Relaxed point defects in Sr2Ga2Ge2O (P63/mmc)

Each is one defect in a periodic cell, named by the atoms that it adds and removes. Nearby atoms may have rearranged, and its site needn't be the most stable one. Unless it was free, the lattice is the bulk crystal's, which may come from another functional.

Sr in place of one Ge atom (Ga28Ge27O14Sr29, charge -4), loosely relaxed in r2SCAN+rVV10:
98
Lattice="-8.4742 7.3389 0 -10.5928 -3.6694 0 -2.1186 3.6694 19.2653" pbc="T T T"
Sr -14.758 3.64 0.046
Sr -10.575 -3.587 0.07
Sr -6.421 3.648 0.085
Ge -8.454 -2.441 2.123
Ge -14.817 1.217 2.145
Ge -10.591 1.227 2.102
Ge -6.357 1.213 2.135
Ge -2.136 1.229 2.113
Ge -12.698 4.895 2.128
Ge -8.49 4.893 2.154
Ga -10.579 -1.226 2.729
Ga -6.33 -1.226 2.742
Ga -12.678 2.449 2.746
Ga -4.218 2.447 2.748
Ga -16.924 2.452 2.737
Ga -10.582 6.126 2.745
Ga -8.458 2.438 2.753
O -10.608 -1.233 4.742
Sr -12.703 0.006 4.811
Sr -8.49 -0.018 4.801
Sr -4.244 0.009 4.821
O -8.462 2.439 4.826
O -4.23 2.448 4.831
O -16.936 2.462 4.824
O -12.691 2.468 4.82
Sr -14.819 3.671 4.803
Sr -10.572 3.687 4.812
Sr -6.346 3.677 4.809
O -14.826 6.122 4.829
O -10.603 6.149 4.838
Sr -8.468 7.34 4.806
Ga -10.58 -1.232 6.913
Ga -12.683 2.437 6.882
Ga -8.452 2.423 6.882
Ga -4.227 2.446 6.908
Ga -14.827 6.103 6.89
Ga -10.578 6.111 6.903
Ga -6.333 6.112 6.888
Ge -14.822 1.231 7.444
Ge -10.596 1.208 7.41
Ge -8.48 4.896 7.443
Ge -6.368 1.219 7.492
Ge -2.128 1.241 7.51
Ge -16.959 4.909 7.466
Ge -12.718 4.897 7.477
Sr -12.698 0.023 9.548
Sr -14.777 3.61 9.537
Sr -10.603 3.694 9.517
Sr -6.331 3.672 9.514
Sr -12.77 7.245 9.538
Sr -8.468 7.322 9.519
Sr -8.538 -0.008 9.578
Ga -17.013 4.885 11.424
Ga -10.616 1.225 11.479
Ga -14.825 1.174 11.647
Ga -8.419 4.905 11.644
Ga -10.548 8.524 11.594
Ga -6.4 1.229 11.766
Ge -4.226 2.367 11.797
Ge -8.514 2.468 11.809
Ge -14.871 6.114 11.845
Ge -10.606 6.062 11.766
Ge -12.706 2.446 11.852
Ge -6.293 6.14 11.866
Ga -12.762 4.888 12.356
Sr -19.037 6.162 13.389
Sr -10.562 3.391 14.347
Sr -6.342 3.691 14.28
Sr -15.088 3.776 14.354
O -12.703 4.885 14.392
Sr -12.516 7.486 14.372
Sr -13.082 0.306 14.514
Sr -8.527 6.899 14.5
Sr -16.541 7.536 14.581
O -10.303 8.79 14.636
O -10.542 0.867 14.742
O -17.298 5.044 14.696
O -6.074 1.357 14.84
O -8.515 4.587 14.809
O -4.486 5.088 14.879
Ga -12.722 4.89 16.426
Ga -17.091 4.956 16.639
Ga -10.493 8.658 16.599
Ga -10.598 1.104 16.668
Ga -8.523 4.749 16.723
Ga -4.372 4.998 16.777
Ga -14.695 8.638 16.757
Ge -12.681 2.482 17.212
Ge -14.816 6.086 17.191
Ge -10.618 6.14 17.185
Ge -8.462 2.351 17.397
Ge -6.479 6.185 17.388
Ge -12.595 9.856 17.382
Ge -19.073 6.12 17.555
Sr -14.826 3.683 19.244
Sr -10.584 3.683 19.248
Sr -12.706 7.342 19.244
Sr -6.35 3.675 19.259

Sr in place of one Ge atom (Ga28Ge27O14Sr29, charge +1, atomic moments summing to 0.5 μB), relaxed in r2SCAN+rVV10:
98
Lattice="-8.4742 7.3389 0 -10.5928 -3.6694 0 -2.1186 3.6694 19.2653" pbc="T T T"
Sr -12.717 0.01 0.003
Sr -10.58 3.676 0.012
Sr -8.492 0.016 0.077
Sr -4.22 -0.009 0.053
Sr -0.042 0.017 0.123
Sr -14.764 3.656 0.119
Sr -6.371 3.652 0.07
Ge -8.462 -2.434 2.131
Ge -14.818 1.21 2.122
Ge -10.595 1.227 2.115
Ge -6.35 1.219 2.116
Ge -2.116 1.25 2.124
Ge -12.687 4.905 2.13
Ge -8.474 4.889 2.129
Ga -16.918 2.453 2.746
Ga -10.56 -1.208 2.756
Ga -6.329 -1.213 2.753
Ga -8.453 2.448 2.757
Ga -12.68 2.451 2.756
Ga -4.216 2.452 2.759
Ga -10.56 6.137 2.76
O -10.578 -1.202 4.834
Sr -12.697 0.007 4.81
Sr -8.461 0.016 4.815
Sr -4.224 0.009 4.811
O -16.924 2.466 4.815
O -12.693 2.463 4.807
O -8.47 2.469 4.815
O -4.224 2.457 4.812
Sr -14.814 3.684 4.806
Sr -10.58 3.701 4.806
Sr -6.343 3.682 4.811
O -14.819 6.134 4.831
O -10.567 6.16 4.815
Sr -8.443 7.361 4.815
Ga -10.57 -1.21 6.891
Ga -4.212 2.449 6.872
Ga -12.681 2.452 6.858
Ga -8.462 2.467 6.871
Ga -14.806 6.128 6.875
Ga -10.553 6.139 6.875
Ga -6.329 6.121 6.88
Ge -14.824 1.201 7.493
Ge -10.598 1.232 7.517
Ge -2.119 1.238 7.54
Ge -6.362 1.25 7.502
Ge -16.942 4.899 7.534
Ge -12.68 4.897 7.482
Ge -8.47 4.9 7.517
Sr -14.732 3.617 9.449
Sr -12.804 7.298 9.498
Sr -12.711 0.042 9.618
Sr -8.477 0.086 9.554
Sr -10.585 3.687 9.604
Sr -6.362 3.707 9.616
Sr -8.506 7.325 9.581
Ga -16.841 4.912 11.375
Ga -10.734 8.569 11.57
Ge -12.798 2.483 11.677
Ge -8.458 2.494 11.67
Ge -14.767 6.096 11.749
Ge -10.636 6.105 11.745
Ge -4.336 2.435 11.785
Ge -6.354 6.16 11.785
Ga -10.625 1.334 11.987
Ga -14.883 1.248 12.347
Ga -6.416 1.207 12.349
Ga -8.518 4.916 12.326
Ga -12.701 4.871 12.395
Sr -19.009 5.808 13.109
O -10.586 0.745 13.849
Sr -15.09 3.88 14.312
Sr -12.433 7.445 14.337
Sr -10.648 3.396 14.42
O -8.569 4.653 14.379
O -12.714 4.887 14.43
O -6.199 1.187 14.48
Sr -6.372 3.637 14.457
O -4.36 5.042 14.458
Sr -12.866 0.152 14.56
O -17.29 5.038 14.709
Sr -16.815 7.474 14.66
O -10.246 8.715 14.661
Sr -8.493 6.975 14.755
Ga -12.733 4.908 16.433
Ga -4.328 4.985 16.527
Ga -17.043 4.943 16.646
Ga -14.688 8.52 16.555
Ga -10.527 8.638 16.61
Ga -8.558 4.736 16.689
Ga -10.637 1.187 16.953
Ge -12.711 2.47 17.115
Ge -8.444 2.351 17.188
Ge -4.194 2.518 17.187
Ge -14.809 6.091 17.197
Ge -10.604 6.102 17.187
Ge -6.43 6.101 17.229
Ge -19.066 6.17 17.446

Sr in place of one Ge atom (Ga28Ge27O14Sr29, charge +3, atomic moments summing to 0.5 μB), relaxed in r2SCAN+rVV10:
98
Lattice="-8.4742 7.3389 0 -10.5928 -3.6694 0 -2.1186 3.6694 19.2653" pbc="T T T"
Sr -12.69 -0.016 0.148
Sr -8.471 0.031 0.125
Sr -4.232 -0.004 0.09
Sr -10.615 3.66 0.118
Sr -6.37 3.638 0.18
Sr -14.797 3.685 0.185
Sr -8.511 7.354 0.179
Ge -8.471 -2.449 2.116
Ge -14.82 1.219 2.129
Ge -10.582 1.222 2.122
Ge -6.349 1.201 2.132
Ge -2.128 1.22 2.128
Ge -12.692 4.894 2.121
Ge -8.474 4.879 2.13
Ga -10.567 -1.223 2.764
Ga -6.332 -1.239 2.762
Ga -16.928 2.444 2.76
Ga -12.675 2.443 2.77
Ga -8.453 2.437 2.775
Ga -4.218 2.445 2.763
Ga -10.567 6.114 2.763
O -10.581 -1.21 4.784
Sr -12.699 -0.01 4.816
Sr -8.461 -0.015 4.825
Sr -4.233 -0.007 4.805
O -12.672 2.435 4.803
O -8.477 2.436 4.816
O -4.232 2.45 4.782
O -16.944 2.453 4.787
Sr -14.807 3.641 4.816
Sr -10.577 3.677 4.823
Sr -6.355 3.666 4.817
O -14.822 6.092 4.787
O -10.585 6.126 4.781
Sr -8.468 7.345 4.813
Ga -4.206 2.434 6.833
Ga -14.804 6.086 6.838
Ga -10.578 6.105 6.842
Ga -6.357 6.104 6.847
Ga -10.579 -1.244 6.872
Ga -12.686 2.425 6.875
Ga -8.455 2.425 6.873
Ge -6.324 1.198 7.448
Ge -14.846 1.209 7.455
Ge -2.111 1.197 7.469
Ge -16.973 4.869 7.484
Ge -12.709 4.873 7.477
Ge -8.491 4.882 7.482
Ge -10.595 1.163 7.562
Sr -12.889 -0.04 9.505
Sr -8.297 -0.003 9.452
Sr -14.854 3.655 9.477
Sr -10.617 3.651 9.505
Sr -6.379 3.653 9.483
Sr -12.666 7.313 9.538
Sr -8.505 7.253 9.606
Ge -12.924 2.404 11.612
Ge -14.679 6.07 11.635
Ge -4.444 2.409 11.714
Ge -8.422 2.465 11.668
Ge -6.351 5.941 11.663
Ge -10.634 5.984 11.711
Ga -10.718 8.525 11.864
Ga -16.662 4.674 11.987
Ga -10.692 1.952 12.261
Ga -6.432 1.1 12.448
Ga -12.662 4.793 12.432
Ga -4.306 4.798 12.432
Ga -8.542 4.918 12.436
Sr -18.965 6.39 12.491
O -10.119 8.893 13.714
O -17.311 5.162 13.757
O -10.602 1.033 13.948
Sr -12.451 7.44 14.358
Sr -6.373 3.607 14.454
Sr -15.014 3.804 14.452
O -8.503 4.828 14.537
O -12.752 4.89 14.514
O -4.317 4.982 14.535
Sr -12.785 0.086 14.63
Sr -8.472 7.318 14.559
O -14.732 8.464 14.559
Sr -10.614 3.605 14.705
Sr -16.9 7.389 14.742
Ga -12.779 4.92 16.537
Ga -8.487 4.883 16.596
Ga -4.283 4.965 16.572
Ga -14.752 8.527 16.59
Ga -10.613 8.57 16.948
Ga -10.611 1.237 17.013
Ga -16.979 4.892 17.005
Ge -8.432 2.436 17.222
Ge -12.71 2.472 17.212
Ge -4.206 2.49 17.172
Ge -19.07 6.129 17.205
Ge -14.848 6.099 17.235
Ge -10.606 6.138 17.168
Ge -6.379 6.14 17.209

Sr in place of one Ge atom (Ga28Ge27O14Sr29, charge +5, atomic moments summing to 0.4 μB), relaxed in r2SCAN+rVV10:
98
Lattice="-8.4742 7.3389 0 -10.5928 -3.6694 0 -2.1186 3.6694 19.2653" pbc="T T T"
Sr -4.237 -0.003 0.112
Sr -12.688 -0.016 0.171
Sr -8.466 0.028 0.161
Sr -6.365 3.634 0.21
Sr -14.792 3.685 0.203
Sr -10.616 3.66 0.155
Sr -8.515 7.352 0.204
Ge -8.471 -2.448 2.122
Ge -14.818 1.225 2.14
Ge -10.583 1.221 2.125
Ge -6.343 1.204 2.142
Ge -2.128 1.224 2.136
Ge -12.695 4.902 2.125
Ge -8.474 4.886 2.142
Ga -10.568 -1.221 2.76
Ga -6.334 -1.236 2.763
Ga -8.451 2.438 2.767
Ga -16.929 2.453 2.761
Ga -12.67 2.452 2.762
Ga -4.213 2.451 2.766
Ga -10.573 6.123 2.765
O -10.58 -1.209 4.786
Sr -12.69 0.007 4.799
Sr -8.463 -0.011 4.805
Sr -4.246 0.006 4.792
O -8.474 2.44 4.801
O -16.946 2.477 4.797
O -12.665 2.453 4.797
O -4.219 2.464 4.791
Sr -14.804 3.648 4.797
Sr -10.571 3.693 4.799
Sr -6.351 3.681 4.797
O -14.832 6.092 4.794
O -10.597 6.146 4.792
Sr -8.476 7.354 4.799
Ga -10.581 -1.228 6.85
Ga -8.457 2.431 6.826
Ga -12.685 2.451 6.837
Ga -4.203 2.456 6.812
Ga -14.807 6.098 6.823
Ga -10.589 6.117 6.822
Ga -6.36 6.121 6.826
Ge -14.851 1.241 7.431
Ge -6.314 1.22 7.411
Ge -8.496 4.868 7.438
Ge -10.602 1.18 7.535
Ge -2.111 1.219 7.476
Ge -16.986 4.894 7.512
Ge -12.715 4.888 7.465
Sr -12.925 0.017 9.431
Sr -8.278 0.102 9.359
Sr -6.374 3.666 9.422
Sr -10.617 3.647 9.463
Sr -14.862 3.682 9.452
Sr -8.536 7.155 9.453
Sr -12.697 7.325 9.483
Ge -12.888 2.443 11.589
Ge -8.4 2.512 11.642
Ge -6.371 5.938 11.639
Ge -4.466 2.46 11.687
Ge -10.628 5.987 11.691
Ge -14.721 6.119 11.655
Ga -10.924 8.423 12.024
Ga -10.655 1.919 12.219
Ga -16.461 4.535 12.201
Sr -18.93 6.308 12.293
Ga -12.681 4.804 12.431
Ga -6.46 1.136 12.506
Ga -4.255 4.845 12.455
Ga -8.548 4.937 12.496
O -10.016 8.939 13.602
O -17.383 5.179 13.705
O -10.584 0.876 13.8
Sr -6.367 3.633 14.498
O -8.518 4.841 14.545
O -12.716 4.866 14.495
O -4.276 4.947 14.515
Sr -12.597 7.361 14.509
Sr -12.732 0.046 14.643
O -6.313 1.159 14.571
Sr -14.888 3.73 14.635
Sr -8.485 7.341 14.618
Sr -10.606 3.568 14.7
Sr -16.941 7.358 14.754
Ga -12.732 4.903 16.622
Ga -8.494 4.877 16.621
Ga -4.27 4.913 16.605
Ga -14.803 8.542 16.643
Ga -16.97 4.878 17.049
Ga -10.619 8.563 17
Ga -10.61 1.221 17.069
Ge -8.456 2.437 17.233
Ge -12.706 2.453 17.205
Ge -4.216 2.466 17.178
Ge -19.071 6.113 17.216
Ge -14.834 6.097 17.223
Ge -10.591 6.136 17.196
Ge -6.368 6.121 17.196

Sr in place of one Ge atom (Ga28Ge27O14Sr29, charge -1, atomic moments summing to 0.4 μB), relaxed in r2SCAN+rVV10:
98
Lattice="-8.4742 7.3389 0 -10.5928 -3.6694 0 -2.1186 3.6694 19.2653" pbc="T T T"
Sr -6.379 3.622 0.032
Sr -10.599 -3.622 0.067
Sr -14.768 3.642 0.071
Ge -8.463 -2.429 2.139
Ge -14.815 1.209 2.131
Ge -10.586 1.22 2.1
Ge -6.355 1.217 2.12
Ge -2.123 1.238 2.128
Ge -12.689 4.898 2.132
Ge -8.476 4.89 2.132
Ga -10.57 -1.21 2.74
Ga -6.324 -1.212 2.742
Ga -12.675 2.446 2.743
Ga -8.455 2.445 2.741
Ga -16.918 2.452 2.733
Ga -4.218 2.453 2.75
Ga -10.564 6.13 2.745
O -10.591 -1.205 4.841
Sr -12.705 0.009 4.809
Sr -8.47 0.003 4.803
Sr -4.222 0.014 4.808
O -16.919 2.466 4.824
O -12.693 2.461 4.83
O -8.472 2.451 4.831
O -4.237 2.462 4.84
Sr -14.809 3.687 4.798
Sr -10.578 3.692 4.801
Sr -6.356 3.682 4.803
O -14.815 6.141 4.836
O -10.576 6.151 4.838
Sr -8.449 7.353 4.807
Ga -10.573 -1.215 6.896
Ga -12.685 2.453 6.882
Ga -8.46 2.454 6.881
Ga -4.225 2.454 6.887
Ga -14.814 6.128 6.879
Ga -10.563 6.134 6.884
Ga -6.323 6.123 6.88
Ge -14.823 1.221 7.527
Ge -10.601 1.231 7.522
Ge -6.366 1.24 7.532
Ge -2.127 1.243 7.541
Ge -16.938 4.903 7.52
Ge -12.708 4.907 7.496
Ge -8.463 4.906 7.497
Sr -10.608 3.725 9.528
Sr -12.78 7.29 9.549
Sr -12.724 0.014 9.634
Sr -8.505 0.026 9.583
Sr -14.748 3.627 9.55
Sr -6.348 3.683 9.601
Sr -8.487 7.351 9.554
Ga -16.952 4.909 11.452
Ga -10.627 1.244 11.617
Ga -10.614 8.537 11.647
Ge -12.731 2.494 11.748
Ge -4.257 2.406 11.759
Ge -8.506 2.499 11.785
Ga -8.463 4.931 11.839
Ge -14.821 6.111 11.785
Ge -10.621 6.08 11.76
Ge -6.341 6.155 11.775
Ga -6.392 1.229 12.118
Ga -14.873 1.229 12.296
Ga -12.74 4.895 12.388
Sr -19.011 6.07 13.31
Sr -10.62 3.382 14.343
Sr -6.436 3.667 14.401
Sr -15.082 3.857 14.355
O -12.711 4.899 14.406
O -4.404 5.043 14.367
Sr -12.47 7.46 14.374
Sr -12.963 0.161 14.575
O -10.56 0.823 14.647
O -6.128 1.277 14.601
Sr -8.518 6.904 14.561
Sr -16.636 7.473 14.631
O -10.257 8.724 14.631
O -17.287 5.034 14.678
O -8.602 4.591 14.771
Ga -12.724 4.889 16.426
Ga -10.604 1.092 16.612
Ga -17.086 4.942 16.627
Ga -4.353 4.995 16.558
Ga -14.691 8.594 16.618
Ga -10.481 8.617 16.603
Ga -8.569 4.729 16.697
Ge -12.715 2.448 17.114
Ge -4.151 2.535 17.209
Ge -14.811 6.096 17.168
Ge -10.63 6.124 17.214
Ge -6.432 6.127 17.218
Ge -8.449 2.324 17.316
Ge -19.067 6.124 17.523
Sr -14.828 3.68 19.222
Sr -10.599 3.653 19.222
Sr -12.709 7.363 19.24
Sr -6.353 3.663 19.258

Sr in place of one Ge atom (Ga28Ge27O14Sr29, charge -3, atomic moments summing to 0.4 μB), relaxed in r2SCAN+rVV10:
98
Lattice="-8.4742 7.3389 0 -10.5928 -3.6694 0 -2.1186 3.6694 19.2653" pbc="T T T"
Sr -10.574 -3.593 0.068
Sr -14.765 3.634 0.05
Sr -6.42 3.653 0.069
Ge -8.459 -2.435 2.139
Ge -14.816 1.218 2.139
Ge -10.589 1.223 2.112
Ge -6.357 1.217 2.135
Ge -2.125 1.236 2.133
Ge -12.694 4.896 2.133
Ge -8.485 4.892 2.15
Ga -10.573 -1.215 2.745
Ga -6.326 -1.221 2.741
Ga -12.675 2.449 2.743
Ga -8.459 2.441 2.749
Ga -16.922 2.451 2.733
Ga -4.218 2.453 2.744
Ga -10.574 6.128 2.743
O -10.602 -1.218 4.806
Sr -12.706 0.013 4.804
Sr -8.473 -0.011 4.799
Sr -4.235 0.013 4.809
O -8.468 2.442 4.833
O -16.93 2.458 4.826
O -12.69 2.468 4.829
O -4.23 2.456 4.835
Sr -14.817 3.673 4.797
Sr -10.573 3.689 4.806
Sr -6.35 3.676 4.801
O -14.815 6.124 4.83
O -10.593 6.15 4.844
Sr -8.458 7.342 4.806
Ga -10.575 -1.221 6.901
Ga -12.685 2.446 6.881
Ga -8.453 2.434 6.882
Ga -4.224 2.448 6.893
Ga -14.817 6.108 6.882
Ga -10.574 6.119 6.892
Ga -6.328 6.112 6.886
Ge -14.821 1.229 7.477
Ge -10.597 1.228 7.467
Ge -6.361 1.222 7.489
Ge -2.129 1.241 7.521
Ge -16.948 4.906 7.474
Ge -12.713 4.901 7.485
Ge -8.476 4.901 7.46
Sr -14.774 3.619 9.538
Sr -10.615 3.7 9.526
Sr -6.35 3.661 9.515
Sr -12.765 7.254 9.547
Sr -8.475 7.323 9.522
Sr -12.689 -0.003 9.563
Sr -8.524 -0.009 9.556
Ga -17.031 4.882 11.435
Ga -10.615 1.222 11.527
Ga -10.542 8.515 11.63
Ga -14.829 1.157 11.724
Ga -8.439 4.905 11.698
Ga -6.413 1.222 11.751
Ge -4.23 2.352 11.787
Ge -12.713 2.458 11.797
Ge -8.509 2.48 11.8
Ge -14.885 6.103 11.83
Ge -10.616 6.056 11.772
Ge -6.305 6.129 11.816
Ga -12.778 4.892 12.359
Sr -19.026 6.146 13.411
Sr -10.577 3.404 14.347
Sr -6.353 3.678 14.299
Sr -15.092 3.78 14.36
O -12.721 4.881 14.38
Sr -12.519 7.48 14.38
Sr -13.061 0.288 14.53
Sr -8.531 6.9 14.515
Sr -16.541 7.532 14.592
O -10.308 8.782 14.626
O -10.54 0.881 14.707
O -17.285 5.032 14.686
O -6.075 1.346 14.83
O -8.525 4.586 14.79
O -4.478 5.078 14.823
Ga -12.73 4.888 16.421
Ga -10.597 1.11 16.646
Ga -17.086 4.953 16.634
Ga -10.499 8.654 16.597
Ga -8.528 4.745 16.711
Ga -4.376 4.997 16.739
Ga -14.692 8.634 16.751
Ge -12.686 2.479 17.195
Ge -14.817 6.086 17.191
Ge -10.622 6.135 17.175
Ge -8.461 2.351 17.385
Ge -6.475 6.176 17.365
Ge -12.598 9.86 17.369
Ge -19.071 6.126 17.53
Sr -14.825 3.683 19.236
Sr -10.589 3.687 19.243
Sr -12.7 7.339 19.242
Sr -6.344 3.678 19.261

Sr in place of one Ga atom (Ga27Ge28O14Sr29, charge -1), relaxed in r2SCAN+rVV10:
98
Lattice="-8.4742 7.3389 0 -10.5928 -3.6694 0 -2.1186 3.6694 19.2653" pbc="T T T"
Sr -12.747 0.004 0.008
Sr -6.369 3.671 0.037
Ge -2.381 1.081 1.987
Ge -10.615 1.469 1.994
Ge -16.621 4.777 1.959
Ge -14.827 1.17 2.118
Ge -6.439 1.247 2.116
Ge -12.684 4.909 2.131
Ge -8.407 4.964 2.154
Ga -6.277 -1.186 2.722
Ga -4.285 2.413 2.716
Ga -16.845 2.472 2.716
Ga -12.721 2.482 2.673
Ga -8.503 2.507 2.707
Ga -10.555 6.089 2.727
Sr -10.559 -1.281 2.766
Sr -4.19 0.009 4.791
O -12.719 2.456 4.844
O -4.248 2.451 4.846
Sr -14.803 3.718 4.772
Sr -10.61 3.66 4.783
Sr -6.357 3.693 4.791
Sr -12.758 0.031 4.877
Sr -8.413 0.056 4.914
O -16.888 2.472 4.867
O -8.476 2.482 4.851
O -10.572 6.111 4.871
O -14.8 6.164 4.861
Sr -8.442 7.255 4.946
O -10.572 -1.229 5.053
Ga -4.237 2.433 6.9
Ga -16.866 2.452 6.917
Ga -12.691 2.464 6.894
Ga -8.46 2.487 6.907
Ga -14.783 6.124 6.906
Ga -10.584 6.105 6.921
Ga -10.568 -1.223 6.996
Ge -14.806 1.207 7.567
Ge -6.367 1.231 7.56
Ge -2.143 1.207 7.594
Ge -10.591 1.251 7.586
Ge -16.908 4.885 7.603
Ge -12.709 4.888 7.566
Ge -8.451 4.911 7.561
Sr -12.708 -0.005 9.619
Sr -8.478 0 9.621
Sr -14.818 3.66 9.639
Sr -10.587 3.68 9.63
Sr -6.357 3.671 9.625
Sr -12.726 7.334 9.632
Sr -8.476 7.344 9.613
Ge -12.715 2.441 11.724
Ge -8.482 2.442 11.728
Ge -4.245 2.453 11.726
Ge -19.074 6.114 11.716
Ge -14.832 6.114 11.73
Ge -10.597 6.116 11.719
Ge -6.366 6.116 11.72
Ga -14.862 1.226 12.372
Ga -10.624 1.211 12.372
Ga -6.38 1.219 12.374
Ga -16.974 4.888 12.367
Ga -12.727 4.88 12.37
Ga -8.501 4.885 12.369
Ga -10.622 8.555 12.367
Sr -12.744 -0.015 14.436
O -10.628 1.192 14.441
O -6.365 1.206 14.433
Sr -10.595 3.642 14.438
Sr -14.84 3.672 14.441
Sr -6.367 3.663 14.438
O -16.965 4.881 14.429
O -12.705 4.857 14.439
O -8.488 4.878 14.434
O -4.254 4.897 14.442
Sr -16.97 7.332 14.437
Sr -12.724 7.313 14.434
Sr -8.49 7.33 14.431
O -10.611 8.542 14.428
Ga -10.632 1.201 16.52
Ga -16.976 4.884 16.504
Ga -12.714 4.877 16.518
Ga -8.504 4.891 16.504
Ga -4.273 4.901 16.519
Ga -14.85 8.555 16.494
Ga -10.62 8.556 16.502
Ge -8.499 2.43 17.119
Ge -4.242 2.466 17.125
Ge -19.074 6.1 17.146
Ge -14.804 6.1 17.116
Ge -6.375 6.124 17.149
Ge -12.72 2.439 17.188
Ge -10.591 6.126 17.152
Sr -6.476 3.619 19.196
Sr -16.838 7.26 19.181
Sr -12.693 7.454 19.225
Sr -10.57 3.699 19.251
Sr -10.574 10.966 19.258

Ga in place of one O atom (Ga29Ge28O13Sr28, charge +1), relaxed in r2SCAN+rVV10:
98
Lattice="-8.4742 7.3389 0 -10.5928 -3.6694 0 -2.1186 3.6694 19.2653" pbc="T T T"
Sr -4.214 0.024 0.025
Sr -10.605 3.651 0.024
Sr -6.368 3.68 0.008
Sr -14.847 3.712 0.054
Ga -10.584 -1.184 1.153
Ge -14.843 1.244 2.115
Ge -6.344 1.228 2.124
Ge -12.692 4.907 2.086
Ge -8.494 4.897 2.117
Ge -8.547 -2.36 2.308
Ge -2.059 1.282 2.289
Ge -10.583 1.142 2.386
Ga -6.3 -1.193 2.78
Ga -16.949 2.455 2.759
Ga -12.7 2.47 2.759
Ga -8.443 2.458 2.762
Ga -4.23 2.475 2.792
Ga -10.572 6.118 2.77
Ga -10.568 -1.214 3.67
O -16.903 2.447 4.825
O -12.741 2.534 4.828
O -8.435 2.519 4.844
Sr -4.182 0.034 4.875
Sr -12.868 0.132 4.939
Sr -8.266 0.129 4.94
O -4.269 2.467 4.857
Sr -14.84 3.723 4.852
Sr -10.588 3.653 4.86
Sr -6.343 3.701 4.864
O -14.737 6.147 4.852
O -10.618 6.075 4.854
Sr -8.472 7.141 4.947
Ga -10.562 -1.206 6.779
Ga -4.232 2.445 6.961
Ga -16.889 2.459 6.957
Ga -12.694 2.499 6.958
Ga -8.451 2.495 6.96
Ga -14.773 6.122 6.961
Ga -10.596 6.113 6.964
Ge -10.591 1.222 7.517
Ge -2.095 1.243 7.529
Ge -16.947 4.919 7.517
Ge -14.816 1.232 7.59
Ge -6.361 1.233 7.589
Ge -12.705 4.904 7.624
Ge -8.463 4.919 7.581
Sr -12.692 0.004 9.664
Sr -8.492 -0.002 9.658
Sr -14.841 3.684 9.689
Sr -10.588 3.681 9.685
Sr -6.351 3.683 9.682
Sr -12.705 7.357 9.686
Sr -8.469 7.37 9.662
Ge -12.719 2.46 11.734
Ge -8.475 2.46 11.733
Ge -4.238 2.459 11.746
Ge -19.069 6.126 11.74
Ge -14.843 6.13 11.733
Ge -10.593 6.137 11.74
Ge -6.369 6.128 11.742
Ga -14.859 1.23 12.375
Ga -10.611 1.228 12.372
Ga -6.382 1.228 12.383
Ga -16.974 4.895 12.383
Ga -12.74 4.91 12.379
Ga -8.506 4.898 12.382
Ga -10.611 8.581 12.385
O -10.584 1.218 14.432
O -6.371 1.22 14.445
Sr -6.374 3.672 14.449
O -12.731 4.908 14.448
Sr -16.959 7.33 14.448
Sr -8.489 7.338 14.449
Sr -12.715 7.354 14.446
Sr -12.717 0.028 14.452
Sr -14.835 3.665 14.454
Sr -10.626 3.664 14.452
O -16.959 4.877 14.454
O -8.5 4.879 14.466
O -4.263 4.885 14.459
O -10.596 8.58 14.455
Ga -10.598 1.226 16.531
Ga -16.972 4.892 16.519
Ga -12.745 4.914 16.522
Ga -8.507 4.895 16.511
Ga -4.268 4.891 16.53
Ga -14.852 8.566 16.503
Ga -10.611 8.582 16.512
Ge -12.701 2.457 17.062
Ge -10.605 6.157 17.141
Ge -12.734 9.771 17.15
Ge -8.447 2.444 17.167
Ge -19.042 6.121 17.157
Ge -6.387 6.112 17.159
Ge -14.845 6.15 17.153
Sr -14.975 3.758 19.143
Sr -10.437 3.768 19.121
Sr -10.608 10.88 19.133
